Relaxed point defects in LaIr2In7 (I4/mmm)

Each is one defect in a periodic cell, named by the atoms that it adds and removes. Nearby atoms may have rearranged, and its site needn't be the most stable one. Unless it was free, the lattice is the bulk crystal's, which may come from another functional.

One Ir vacancy (In35Ir9La5), relaxed in r2SCAN:
49
Lattice="-4.6258 -9.2517 0 -9.2517 4.6258 0 2.3129 6.9388 -10.9862" pbc="T T T"
In -4.639 0.003 -10.983
La -2.326 2.314 -10.956
In -9.251 4.635 -10.974
In -4.628 4.623 -10.955
La -6.926 6.923 -10.959
La -2.336 6.936 -10.963
In -4.62 9.252 -10.963
La -2.311 -2.305 -10.94
In -0.003 4.617 -10.923
In -6.946 0.002 -8.557
In -4.535 -2.314 -8.465
In -2.318 -0.095 -8.464
In -9.345 2.318 -8.469
In -4.651 2.293 -8.535
In -0.005 2.302 -8.545
In -6.958 4.639 -8.535
In -2.308 4.611 -8.527
In -4.61 6.951 -8.527
In -6.932 9.339 -8.465
Ir -6.884 -2.314 -7.159
Ir -6.994 2.317 -7.164
Ir -2.327 2.263 -7.162
Ir -6.937 6.987 -7.158
In -9.17 -2.329 -5.489
In -6.937 0.004 -5.488
In -4.708 2.337 -5.494
In -0.004 2.31 -5.486
In -2.344 4.541 -5.488
In -6.912 4.704 -5.492
In -2.335 0.215 -5.354
In -4.854 -2.338 -5.346
In -11.544 -0.223 -5.35
In -9.028 2.339 -5.349
Ir -4.606 -4.621 -3.82
Ir -9.266 0.03 -3.818
Ir -4.61 -0.026 -3.819
Ir -9.282 4.612 -3.808
Ir -4.637 4.628 -3.819
In -4.63 -6.938 -2.408
In -6.935 -4.609 -2.431
In -9.261 -2.299 -2.425
In -4.61 -2.318 -2.351
In -11.568 0.023 -2.359
In -6.938 0.001 -2.423
In -4.617 2.304 -2.434
In -6.953 4.62 -2.422
In -2.319 -0.021 -2.347
In -9.265 2.311 -2.343
La -9.241 -4.619 -0.009

One La vacancy (In35Ir10La4), relaxed in r2SCAN:
49
Lattice="-4.6258 -9.2517 0 -9.2517 4.6258 0 2.3129 6.9388 -10.9862" pbc="T T T"
La -2.342 6.976 -10.984
In -4.563 -2.303 -8.581
In -2.307 -0.065 -8.6
In -6.937 0 -8.551
In -9.316 2.305 -8.598
In -4.62 2.295 -8.558
In -0.002 2.316 -8.555
In -6.961 4.618 -8.565
In -2.297 4.639 -8.551
In -4.634 6.959 -8.552
In -6.95 9.317 -8.59
Ir -2.316 2.304 -7.151
Ir -6.928 -2.308 -7.141
Ir -6.951 2.316 -7.148
Ir -6.941 6.95 -7.147
Ir -2.307 -2.312 -7.049
In -9.245 -2.312 -5.499
In -4.663 -2.323 -5.489
In -11.56 -0.033 -5.478
In -6.935 0 -5.485
In -2.353 0.035 -5.488
In -9.212 2.277 -5.499
In -4.63 2.313 -5.501
In -0.005 2.346 -5.508
In -6.902 4.636 -5.498
In -2.319 4.625 -5.487
Ir -9.257 4.625 -3.938
Ir -4.624 -4.638 -3.839
Ir -9.249 0.009 -3.835
Ir -4.614 -0.003 -3.838
Ir -4.636 4.621 -3.845
In -4.614 -7.004 -2.396
In -6.931 -4.646 -2.435
In -9.267 -2.326 -2.435
In -4.603 -2.305 -2.422
In -11.563 -0.003 -2.432
In -6.945 0.018 -2.428
In -2.249 0.008 -2.389
In -4.628 2.313 -2.436
In -9.257 2.378 -2.386
In -7.002 4.616 -2.405
In -6.768 -7.089 0
La -9.223 -4.663 -0.003
La -4.593 -4.595 0
In -11.711 -2.48 -0.001
In -6.939 -2.313 0
In -2.166 -2.146 0.001
La -9.285 -0.031 0
In -7.11 2.463 0

One In vacancy (In34Ir10La5), relaxed in r2SCAN:
49
Lattice="-4.6258 -9.2517 0 -9.2517 4.6258 0 2.3129 6.9388 -10.9862" pbc="T T T"
In -4.615 -0.01 -10.982
In -4.62 4.638 -10.98
La -2.282 6.904 -10.984
In -6.926 -0.006 -8.56
In -2.313 0.005 -8.561
In -9.258 2.303 -8.563
In -4.617 2.335 -8.555
In -6.953 4.639 -8.561
In -4.628 6.94 -8.556
In -4.63 -2.346 -8.538
In 0.002 2.357 -8.538
In -2.272 4.627 -8.53
In -6.983 9.251 -8.535
Ir -6.941 2.32 -7.156
Ir -6.948 -2.309 -7.115
Ir -2.312 -2.303 -7.132
Ir -2.313 2.307 -7.114
Ir -6.931 6.94 -7.115
In -9.246 -2.327 -5.488
In -4.624 -2.319 -5.5
In -11.567 0.006 -5.486
In -6.945 0.015 -5.499
In -2.312 -0.003 -5.489
In -9.245 2.318 -5.507
In -4.64 2.318 -5.497
In -0.001 2.315 -5.497
In -6.925 4.621 -5.489
In -2.32 4.621 -5.479
Ir -4.627 -4.635 -3.854
Ir -9.243 -0.004 -3.871
Ir -4.634 -0.001 -3.872
Ir -9.252 4.632 -3.872
Ir -4.624 4.619 -3.83
In -4.582 -2.312 -2.451
In -9.293 2.312 -2.456
In -4.626 -6.943 -2.426
In -6.932 -4.616 -2.423
In -9.264 -2.307 -2.426
In -11.56 0.033 -2.449
In -6.937 -0.001 -2.43
In -2.315 -0.044 -2.448
In -4.611 2.3 -2.425
In -6.947 4.604 -2.431
La -9.252 -4.626 0
La -4.595 -4.595 0.001
In -11.576 -2.303 -0.004
La -9.282 0.035 -0.002
La -0.031 -0.031 -0.001
In -6.944 2.301 -0.007
